Relaxed structures from a DFT study of OH on an outer site of N in free-standing monolayer MoSi2N4

They can include metastable forms and reference structures, such as a clean host or a free molecule. Learned potentials proposed many of the starting structures, and made any amorphous part.

A slab (HMo36N143OSi72, charge +2), relaxed in r2SCAN+rVV10:
253
Lattice="17.3378 0 0 -8.6689 15.015 0 0 0 23" pbc="T T F"
N 1.44 0.832 7.015
N 4.342 0.832 7.017
N 7.228 0.835 7.044
N 10.115 0.836 7.048
N 13.004 0.836 7.047
N 15.891 0.835 7.039
N 0.001 3.339 7.041
N 2.891 3.345 7.018
N 5.78 3.338 7.044
N 14.449 3.339 7.05
N 1.445 5.843 7.042
N 4.336 5.843 7.044
N -0.001 8.342 7.048
N 2.89 8.344 7.043
N 5.781 8.342 7.049
N -1.445 10.844 7.048
N 1.445 10.845 7.044
N 4.335 10.845 7.044
N 7.225 10.844 7.047
N 10.115 10.845 7.049
N -5.778 13.347 7.04
N -2.887 13.345 7.042
N 0.002 13.347 7.043
N 2.89 13.347 7.044
N 5.777 13.346 7.039
N 8.668 13.345 7.039
N 8.67 3.338 7.051
N 11.559 3.339 7.052
N -1.445 5.84 7.051
N 7.225 5.84 7.051
N 10.115 5.84 7.052
N 13.004 5.84 7.053
N -2.89 8.342 7.052
N 8.671 8.342 7.052
N 11.559 8.342 7.052
N -4.334 10.845 7.05
Si 0.001 1.668 7.512
Si 2.892 1.67 7.473
Si 5.78 1.668 7.519
Si 8.67 1.669 7.528
Si 11.559 1.67 7.53
Si 14.448 1.67 7.525
Si -1.443 4.171 7.527
Si 1.448 4.173 7.516
Si 4.334 4.173 7.519
Si 7.224 4.171 7.529
Si 10.114 4.172 7.533
Si 13.004 4.172 7.532
Si -2.89 6.674 7.533
Si 0 6.675 7.528
Si 2.89 6.677 7.522
Si 5.78 6.675 7.528
Si 8.67 6.674 7.533
Si 11.559 6.674 7.534
Si -4.334 9.176 7.532
Si -1.445 9.176 7.53
Si 1.445 9.177 7.526
Si 4.335 9.177 7.526
Si 7.225 9.176 7.53
Si 10.115 9.176 7.532
Si -5.778 11.68 7.527
Si -2.889 11.679 7.527
Si 0.001 11.679 7.526
Si 2.89 11.679 7.525
Si 5.779 11.678 7.523
Si 8.669 11.678 7.524
Si -7.224 14.183 7.512
Si -4.331 14.183 7.516
Si -1.442 14.181 7.522
Si 1.446 14.181 7.526
Si 4.334 14.181 7.524
Si 7.222 14.18 7.515
N 2.893 1.671 9.208
N -0.002 1.664 9.257
N 5.783 1.664 9.264
N 8.67 1.669 9.272
N 11.56 1.67 9.272
N 14.449 1.67 9.27
N -1.441 4.169 9.272
N 1.45 4.177 9.261
N 4.332 4.177 9.264
N 7.222 4.17 9.273
N 10.114 4.172 9.275
N 13.005 4.172 9.275
N -2.889 6.672 9.275
N 0.001 6.673 9.272
N 2.89 6.679 9.265
N 5.78 6.674 9.272
N 8.67 6.674 9.275
N 11.559 6.674 9.277
N -4.336 9.177 9.275
N -1.445 9.176 9.271
N 1.445 9.178 9.268
N 4.335 9.179 9.267
N 7.226 9.177 9.271
N 10.115 9.178 9.275
N -5.78 11.683 9.272
N -2.89 11.68 9.271
N 0.002 11.678 9.267
N 2.89 11.679 9.267
N 5.778 11.678 9.266
N 8.67 11.679 9.269
N -7.229 14.182 9.257
N -4.327 14.184 9.261
N -1.44 14.179 9.265
N 1.447 14.181 9.268
N 4.333 14.181 9.266
N 7.218 14.178 9.258
Mo 2.894 0.029 10.484
Mo 8.672 -0.001 10.508
Mo 11.559 -0.001 10.509
Mo 14.445 -0.001 10.504
Mo -1.443 2.498 10.505
Mo 1.472 2.492 10.484
Mo 4.313 2.49 10.492
Mo 7.223 2.497 10.509
Mo 10.116 2.503 10.512
Mo 13.003 2.503 10.513
Mo -2.884 5.003 10.516
Mo 0.008 5.005 10.508
Mo 2.891 5.013 10.502
Mo 5.774 5.007 10.509
Mo 8.665 5.004 10.515
Mo 11.559 5.005 10.516
Mo -4.334 7.509 10.516
Mo -1.445 7.508 10.512
Mo 1.445 7.511 10.507
Mo 4.335 7.511 10.507
Mo 7.225 7.509 10.512
Mo 10.114 7.509 10.516
Mo -5.779 10.017 10.515
Mo -2.889 10.011 10.511
Mo 0.002 10.012 10.509
Mo 2.89 10.012 10.508
Mo 5.778 10.012 10.509
Mo 8.669 10.011 10.512
Mo -7.228 12.518 10.505
Mo -4.331 12.52 10.508
Mo -1.442 12.512 10.507
Mo 1.446 12.513 10.508
Mo 4.333 12.513 10.507
Mo 7.222 12.511 10.504
Mo -2.882 15.013 10.502
Mo 8.66 15.01 10.488
N 2.889 1.668 11.629
N 0.027 1.649 11.733
N 5.764 1.659 11.742
N 8.668 1.667 11.747
N 14.453 1.665 11.749
N 1.463 4.16 11.744
N 4.318 4.163 11.742
N 0.003 6.673 11.746
N 2.89 6.678 11.744
N 5.778 6.674 11.747
N 1.446 9.178 11.749
N 4.334 9.178 11.749
N -2.889 11.682 11.746
N 0.001 11.679 11.749
N 2.89 11.679 11.749
N 5.779 11.68 11.748
N 8.668 11.685 11.748
N -7.227 14.214 11.733
N -4.335 14.203 11.743
N -1.442 14.18 11.745
N 1.446 14.18 11.75
N 4.335 14.181 11.749
N 7.223 14.18 11.739
N 11.56 1.668 11.753
N -1.432 4.163 11.754
N 7.216 4.166 11.751
N 10.113 4.17 11.755
N 13.007 4.169 11.756
N -2.886 6.673 11.756
N 8.667 6.674 11.755
N 11.559 6.674 11.757
N -4.334 9.181 11.756
N -1.444 9.177 11.751
N 7.224 9.178 11.752
N 10.114 9.181 11.756
N -5.78 11.694 11.754
Si -0.032 1.691 13.428
Si -7.221 14.143 13.428
Si 5.761 1.673 13.472
Si 8.663 1.668 13.488
Si 11.556 1.669 13.493
Si 14.444 1.67 13.487
Si -1.443 4.171 13.493
Si 1.46 4.155 13.474
Si 4.328 4.152 13.472
Si 7.22 4.169 13.492
Si 10.112 4.171 13.496
Si 13.003 4.171 13.496
Si -2.888 6.673 13.496
Si 0.004 6.67 13.486
Si 2.89 6.669 13.485
Si 5.776 6.668 13.488
Si 8.668 6.673 13.496
Si 11.559 6.674 13.498
Si -4.334 9.178 13.496
Si -1.445 9.177 13.491
Si 1.445 9.175 13.489
Si 4.333 9.174 13.489
Si 7.223 9.174 13.492
Si 10.114 9.176 13.496
Si -5.779 11.681 13.492
Si -2.891 11.684 13.486
Si -0.001 11.68 13.489
Si 2.888 11.678 13.489
Si 5.777 11.677 13.487
Si 8.668 11.675 13.487
Si -4.341 14.203 13.474
Si -1.449 14.184 13.485
Si 1.442 14.182 13.49
Si 4.332 14.18 13.488
Si 7.218 14.178 13.472
O 1.414 0.817 13.962
N 4.332 0.833 14.036
N 7.21 0.839 13.961
N 10.109 0.835 13.973
N 13.007 0.834 13.975
N 15.912 0.835 13.964
N 0.018 3.314 13.977
N 2.887 3.335 14.036
N 5.769 3.331 13.975
N 8.664 3.335 13.975
N 11.559 3.336 13.978
N 14.454 3.333 13.978
N -1.439 5.833 13.977
N 1.446 5.824 13.961
N 4.331 5.825 13.96
N 7.22 5.836 13.975
N 10.113 5.839 13.98
N 13.005 5.839 13.981
N -2.889 8.343 13.977
N 0.001 8.338 13.971
N 2.889 8.337 13.972
N 5.777 8.338 13.972
N 8.668 8.343 13.978
N 11.559 8.345 13.98
N -1.448 10.848 13.971
N 1.443 10.844 13.972
N 4.334 10.844 13.972
N 7.225 10.848 13.974
N -4.337 10.854 13.977
N 10.114 10.853 13.978
N -0.005 13.349 13.972
N 2.889 13.348 13.973
N 5.783 13.349 13.971
N -5.79 13.375 13.977
N -2.902 13.356 13.961
N 8.679 13.364 13.963
Si 2.932 1.692 14.553
H 2.675 1.542 15.985

A slab (HMo36N143OSi72), relaxed in r2SCAN+rVV10:
253
Lattice="17.3378 0 0 -8.6689 15.015 0 0 0 23" pbc="T T F"
N 1.442 0.833 7.07
N 4.34 0.833 7.074
N 7.226 0.835 7.091
N 10.114 0.835 7.094
N 13.002 0.835 7.092
N 15.891 0.835 7.083
N 0 3.339 7.087
N 2.89 3.342 7.074
N 5.78 3.338 7.093
N 8.67 3.338 7.096
N 11.559 3.338 7.097
N 14.448 3.338 7.093
N -1.445 5.84 7.095
N 1.445 5.842 7.089
N 4.336 5.841 7.091
N 7.225 5.84 7.096
N 10.114 5.84 7.098
N 13.003 5.84 7.098
N -2.89 8.342 7.097
N 0 8.343 7.094
N 2.89 8.343 7.091
N 5.78 8.342 7.094
N 8.67 8.342 7.097
N 11.559 8.342 7.098
N -4.334 10.844 7.095
N -1.445 10.844 7.094
N 1.445 10.845 7.092
N 4.334 10.844 7.091
N 7.224 10.844 7.092
N 10.114 10.844 7.093
N -5.778 13.346 7.087
N -2.887 13.346 7.089
N 0.001 13.347 7.091
N 2.889 13.347 7.091
N 5.777 13.346 7.086
N 8.668 13.345 7.084
Si 0.001 1.669 7.578
Si 2.891 1.67 7.555
Si 5.779 1.668 7.589
Si 8.668 1.669 7.59
Si 11.558 1.669 7.589
Si 14.448 1.669 7.584
Si -1.443 4.171 7.587
Si 1.447 4.172 7.584
Si 4.334 4.171 7.589
Si 7.223 4.171 7.591
Si 10.113 4.171 7.592
Si 13.004 4.172 7.592
Si -2.889 6.674 7.592
Si 0.001 6.674 7.588
Si 2.89 6.674 7.586
Si 5.779 6.673 7.59
Si 8.669 6.673 7.593
Si 11.559 6.674 7.594
Si -4.334 9.177 7.592
Si -1.445 9.176 7.59
Si 1.445 9.176 7.588
Si 4.334 9.176 7.588
Si 7.224 9.176 7.59
Si 10.114 9.177 7.592
Si -5.778 11.68 7.587
Si -2.889 11.68 7.588
Si 0 11.679 7.588
Si 2.889 11.679 7.586
Si 5.778 11.678 7.585
Si 8.669 11.679 7.584
Si -7.224 14.182 7.578
Si -4.333 14.183 7.584
Si -1.444 14.182 7.586
Si 1.444 14.181 7.587
Si 4.333 14.181 7.584
Si 7.223 14.181 7.576
N 0.001 1.666 9.31
N 2.892 1.67 9.284
N 5.777 1.665 9.321
N 8.668 1.67 9.324
N 11.559 1.67 9.324
N 14.448 1.67 9.32
N -1.444 4.171 9.323
N 1.451 4.173 9.317
N 4.33 4.171 9.321
N 7.224 4.171 9.325
N 10.114 4.172 9.327
N 13.005 4.172 9.327
N -2.89 6.673 9.327
N 0 6.672 9.323
N 2.89 6.676 9.321
N 5.78 6.673 9.324
N 8.67 6.674 9.328
N 11.559 6.674 9.329
N -4.335 9.177 9.328
N -1.445 9.176 9.325
N 1.445 9.177 9.323
N 4.335 9.177 9.323
N 7.225 9.176 9.325
N 10.115 9.177 9.327
N -5.779 11.68 9.323
N -2.891 11.68 9.323
N 0 11.679 9.322
N 2.889 11.679 9.321
N 5.778 11.678 9.32
N 8.67 11.678 9.32
N -7.226 14.183 9.31
N -4.33 14.186 9.317
N -1.443 14.181 9.321
N 1.445 14.182 9.322
N 4.333 14.181 9.32
N 7.219 14.179 9.311
Mo 17.334 -0.001 10.545
Mo 2.892 0.031 10.551
Mo 5.78 0.001 10.563
Mo 8.669 0.001 10.566
Mo 11.558 0 10.566
Mo 14.447 0 10.561
Mo -1.442 2.503 10.561
Mo 1.473 2.489 10.551
Mo 4.309 2.488 10.563
Mo 7.22 2.503 10.568
Mo 10.113 2.503 10.569
Mo 13.004 2.502 10.568
Mo -2.887 5.004 10.571
Mo 0.004 5.001 10.566
Mo 2.89 5.006 10.563
Mo 5.777 5.002 10.568
Mo 8.668 5.005 10.572
Mo 11.559 5.005 10.572
Mo -4.334 7.509 10.573
Mo -1.443 7.507 10.569
Mo 1.445 7.508 10.566
Mo 4.335 7.508 10.567
Mo 7.224 7.507 10.57
Mo 10.114 7.509 10.572
Mo -5.779 10.014 10.572
Mo -2.89 10.012 10.569
Mo 0 10.011 10.567
Mo 2.89 10.011 10.567
Mo 5.779 10.01 10.567
Mo 8.669 10.012 10.569
Mo -7.223 12.516 10.561
Mo -4.336 12.519 10.566
Mo -1.445 12.514 10.566
Mo 1.445 12.513 10.566
Mo 4.334 12.513 10.565
Mo 7.223 12.512 10.561
N 0.024 1.653 11.794
N 2.88 1.663 11.766
N 5.764 1.662 11.811
N 8.668 1.669 11.812
N 11.56 1.668 11.813
N 14.452 1.666 11.81
N -1.436 4.165 11.815
N 1.458 4.158 11.81
N 4.321 4.161 11.811
N 7.22 4.169 11.815
N 10.114 4.17 11.816
N 13.006 4.169 11.816
N -2.887 6.673 11.816
N 0.001 6.672 11.81
N 2.889 6.674 11.809
N 5.779 6.673 11.812
N 8.668 6.674 11.816
N 11.559 6.674 11.817
N -4.334 9.18 11.816
N -1.444 9.177 11.812
N 1.445 9.176 11.811
N 4.334 9.177 11.811
N 7.224 9.178 11.813
N 10.114 9.18 11.816
N -5.78 11.69 11.815
N -2.891 11.681 11.81
N 0 11.679 11.811
N 2.89 11.679 11.81
N 5.78 11.68 11.809
N 8.668 11.684 11.81
N -7.226 14.211 11.794
N -4.339 14.199 11.81
N -1.444 14.181 11.809
N 1.445 14.181 11.811
N 4.335 14.181 11.809
N 7.225 14.182 11.8
Si -0.041 1.691 13.479
Si 5.77 1.672 13.529
Si 8.665 1.668 13.544
Si 11.556 1.669 13.546
Si 14.442 1.669 13.541
Si -1.443 4.171 13.546
Si 1.459 4.162 13.528
Si 4.333 4.161 13.529
Si 7.221 4.169 13.548
Si 10.112 4.171 13.549
Si 13.003 4.171 13.548
Si -2.888 6.673 13.549
Si 0.004 6.672 13.542
Si 2.891 6.67 13.543
Si 5.777 6.671 13.544
Si 8.668 6.673 13.549
Si -4.334 9.179 13.549
Si -1.444 9.177 13.546
Si 1.445 9.175 13.545
Si 4.333 9.174 13.545
Si 7.223 9.174 13.546
Si 10.114 9.177 13.549
Si -5.779 11.682 13.546
Si -2.889 11.683 13.542
Si -0.001 11.68 13.545
Si 2.888 11.678 13.544
Si 5.777 11.677 13.542
Si 8.667 11.674 13.541
Si -7.226 14.135 13.479
Si -4.334 14.198 13.528
Si -1.447 14.184 13.542
Si 1.442 14.182 13.545
Si 4.331 14.18 13.542
Si 7.218 14.178 13.527
Si 11.559 6.674 13.551
O 1.389 0.803 14.012
N 7.219 0.837 14.035
N 10.113 0.835 14.043
N 13.005 0.833 14.044
N 15.905 0.834 14.034
N 0.017 3.314 14.043
N 5.773 3.333 14.045
N 8.667 3.336 14.045
N 11.56 3.336 14.046
N 14.453 3.334 14.046
N -1.44 5.834 14.045
N 1.444 5.832 14.034
N 4.334 5.834 14.035
N 7.223 5.838 14.045
N 10.114 5.84 14.047
N 13.005 5.839 14.047
N -2.889 8.343 14.045
N 0 8.34 14.042
N 2.889 8.34 14.042
N 5.779 8.341 14.043
N 8.669 8.344 14.045
N 11.559 8.344 14.047
N -1.447 10.846 14.042
N 1.444 10.844 14.041
N 4.334 10.845 14.041
N 7.224 10.847 14.043
N -4.337 10.852 14.045
N 10.114 10.851 14.045
N -0.002 13.348 14.042
N 2.889 13.347 14.041
N 5.781 13.349 14.039
N -5.791 13.373 14.043
N -2.896 13.351 14.034
N 8.674 13.359 14.034
N 4.359 0.82 14.105
N 2.89 3.365 14.106
Si 2.925 1.688 14.49
H 2.668 1.538 15.93

A slab (HMo36N143OSi72), relaxed in r2SCAN+rVV10:
253
Lattice="17.3378 0 0 -8.6689 15.015 0 0 0 23" pbc="T T F"
N 1.45 0.838 7.343
N 4.33 0.838 7.349
N 7.218 0.837 7.335
N 10.111 0.835 7.322
N 13.003 0.834 7.319
N 15.896 0.836 7.325
N 0.002 3.337 7.332
N 2.89 3.332 7.349
N 5.777 3.336 7.337
N 8.668 3.337 7.322
N 11.559 3.337 7.32
N 14.449 3.338 7.32
N -1.444 5.839 7.323
N 1.445 5.834 7.333
N 4.334 5.833 7.335
N 7.224 5.839 7.323
N 10.114 5.84 7.32
N 13.004 5.84 7.321
N -2.89 8.342 7.323
N 0 8.34 7.324
N 2.889 8.338 7.325
N 5.778 8.34 7.322
N 8.669 8.343 7.32
N 11.559 8.343 7.321
N -4.335 10.845 7.323
N -1.447 10.845 7.324
N 1.443 10.843 7.323
N 4.332 10.843 7.321
N 7.223 10.845 7.319
N 10.114 10.845 7.321
N -5.778 13.349 7.332
N -0.004 13.348 7.325
N 2.887 13.346 7.321
N 5.778 13.347 7.318
N 8.672 13.349 7.325
N -2.894 13.35 7.333
Si 0.003 1.67 7.83
Si 5.775 1.671 7.842
Si 8.666 1.67 7.821
Si 11.557 1.669 7.815
Si 14.448 1.669 7.814
Si -1.444 4.171 7.818
Si 1.446 4.168 7.838
Si 4.334 4.167 7.842
Si 7.223 4.171 7.821
Si 10.113 4.172 7.816
Si 13.004 4.172 7.816
Si -2.889 6.674 7.818
Si 0.001 6.672 7.821
Si 2.889 6.67 7.826
Si 5.779 6.671 7.821
Si 8.669 6.674 7.816
Si 11.559 6.674 7.816
Si -4.334 9.177 7.818
Si -1.445 9.176 7.818
Si 1.444 9.175 7.82
Si 4.333 9.174 7.818
Si 7.223 9.175 7.815
Si 10.114 9.177 7.816
Si -5.779 11.68 7.818
Si -2.891 11.68 7.821
Si -0.002 11.679 7.82
Si 2.888 11.678 7.817
Si 5.778 11.678 7.814
Si 8.669 11.679 7.814
Si -7.222 14.183 7.83
Si -4.337 14.184 7.838
Si -1.448 14.183 7.825
Si 1.442 14.181 7.818
Si 4.333 14.181 7.814
Si 7.224 14.181 7.813
Si 2.89 1.669 7.857
N 11.558 1.669 9.549
N 14.445 1.669 9.549
N 7.224 9.176 9.55
N 5.777 11.677 9.549
N 8.668 11.676 9.549
N 4.331 14.18 9.549
N 7.218 14.178 9.547
N 0.006 1.67 9.563
N 2.889 1.669 9.599
N 5.767 1.671 9.576
N 8.668 1.67 9.554
N -1.445 4.172 9.553
N 1.451 4.162 9.572
N 4.33 4.159 9.576
N 7.225 4.172 9.554
N 10.115 4.173 9.55
N 13.004 4.173 9.551
N -2.889 6.674 9.553
N 0.001 6.672 9.555
N 2.89 6.672 9.559
N 5.78 6.673 9.554
N 8.671 6.675 9.551
N 11.56 6.675 9.551
N -4.334 9.177 9.553
N -1.445 9.177 9.553
N 1.444 9.175 9.554
N 4.333 9.175 9.553
N 10.115 9.177 9.551
N -5.779 11.679 9.553
N -2.891 11.681 9.555
N -0.001 11.679 9.554
N 2.888 11.678 9.552
N -7.22 14.186 9.563
N -4.34 14.191 9.572
N -1.446 14.183 9.559
N 1.443 14.181 9.553
Mo 2.888 0.015 10.841
Mo 5.782 0.001 10.809
Mo 8.669 0.001 10.8
Mo 11.557 0.001 10.795
Mo 14.443 -0.001 10.793
Mo 1.456 2.495 10.841
Mo 7.226 2.506 10.8
Mo 10.115 2.505 10.795
Mo 13.001 2.504 10.794
Mo 15.888 2.505 10.792
Mo -2.889 5.006 10.798
Mo 0 5.004 10.8
Mo 2.891 5.007 10.809
Mo 5.783 5.005 10.8
Mo 8.672 5.007 10.796
Mo 11.56 5.007 10.795
Mo -4.333 7.509 10.797
Mo -1.445 7.508 10.797
Mo 1.445 7.508 10.8
Mo 4.335 7.508 10.8
Mo 7.226 7.508 10.795
Mo 10.116 7.509 10.795
Mo -5.779 10.011 10.798
Mo -2.89 10.011 10.797
Mo 0 10.01 10.798
Mo 2.889 10.01 10.797
Mo 5.778 10.009 10.795
Mo 8.668 10.008 10.794
Mo -4.336 12.514 10.8
Mo -1.445 12.513 10.8
Mo 1.444 12.513 10.797
Mo 4.332 12.512 10.795
Mo 7.22 12.509 10.793
Mo 10.112 12.508 10.792
Mo 8.659 15.01 10.787
Mo 4.319 2.494 10.854
N -0.018 1.658 12.027
N 5.799 1.67 12.048
N 8.675 1.672 12.041
N 11.558 1.67 12.039
N 14.442 1.668 12.038
N -1.444 4.168 12.045
N 1.44 4.181 12.049
N 4.345 4.188 12.048
N 7.231 4.175 12.043
N 10.117 4.173 12.039
N 13.004 4.172 12.04
N -2.888 6.674 12.042
N -0.003 6.675 12.042
N 2.89 6.678 12.048
N 5.785 6.678 12.041
N 8.672 6.676 12.039
N 11.56 6.675 12.04
N -4.334 9.177 12.042
N -1.445 9.176 12.041
N 1.444 9.177 12.043
N 4.335 9.177 12.042
N 7.225 9.176 12.039
N 10.114 9.177 12.04
N -5.782 11.681 12.045
N -2.89 11.676 12.042
N 0 11.678 12.043
N 2.889 11.678 12.041
N 5.777 11.677 12.039
N 8.665 11.674 12.038
N -7.243 14.171 12.027
N -4.329 14.172 12.049
N -1.441 14.18 12.048
N 1.445 14.181 12.042
N 4.332 14.181 12.039
N 7.217 14.177 12.037
N 2.865 1.654 12.188
Si -0.083 1.674 13.719
Si -7.262 14.107 13.719
Si 5.814 1.671 13.773
Si 8.682 1.671 13.775
Si 11.556 1.67 13.772
Si 14.424 1.669 13.771
Si -1.442 4.169 13.778
Si 1.459 4.187 13.774
Si 4.354 4.201 13.773
Si 7.232 4.176 13.778
Si 10.118 4.175 13.774
Si 13.004 4.174 13.774
Si -2.888 6.673 13.776
Si 0 6.679 13.776
Si 2.893 6.679 13.784
Si 5.788 6.684 13.775
Si 8.674 6.676 13.774
Si 11.561 6.676 13.774
Si -4.334 9.178 13.776
Si -1.445 9.176 13.775
Si 1.444 9.177 13.778
Si 4.333 9.176 13.777
Si 7.224 9.173 13.772
Si 10.116 9.176 13.774
Si -5.78 11.683 13.778
Si -2.885 11.676 13.776
Si 0 11.678 13.778
Si 2.886 11.677 13.776
Si 5.771 11.672 13.773
Si 8.656 11.658 13.771
Si -4.314 14.186 13.774
Si -1.439 14.181 13.784
Si 1.444 14.18 13.777
Si 4.325 14.178 13.773
Si 7.202 14.168 13.767
O 1.259 0.728 14.157
Si 2.935 1.696 14.231
N 4.436 0.801 14.281
N 7.253 0.835 14.275
N 10.121 0.833 14.272
N 12.994 0.831 14.272
N 15.864 0.825 14.27
N 0.014 3.31 14.267
N 5.79 3.344 14.271
N 8.678 3.34 14.271
N 11.562 3.338 14.27
N 14.449 3.335 14.272
N 2.911 3.442 14.281
N -1.442 5.835 14.274
N 7.231 5.846 14.271
N 10.118 5.842 14.271
N 13.005 5.84 14.272
N 1.439 5.853 14.275
N 4.349 5.865 14.275
N -2.89 8.342 14.272
N -0.002 8.345 14.273
N 2.889 8.347 14.276
N 5.782 8.349 14.272
N 8.671 8.345 14.27
N 11.56 8.344 14.272
N -4.337 10.849 14.274
N -1.444 10.841 14.273
N 1.443 10.844 14.273
N 4.33 10.843 14.272
N 7.215 10.838 14.272
N 10.111 10.846 14.272
N -2.881 13.335 14.275
N 0.004 13.344 14.276
N 2.886 13.344 14.272
N 5.767 13.34 14.272
N 8.646 13.327 14.27
N -5.796 13.373 14.267
H 2.638 1.524 15.682
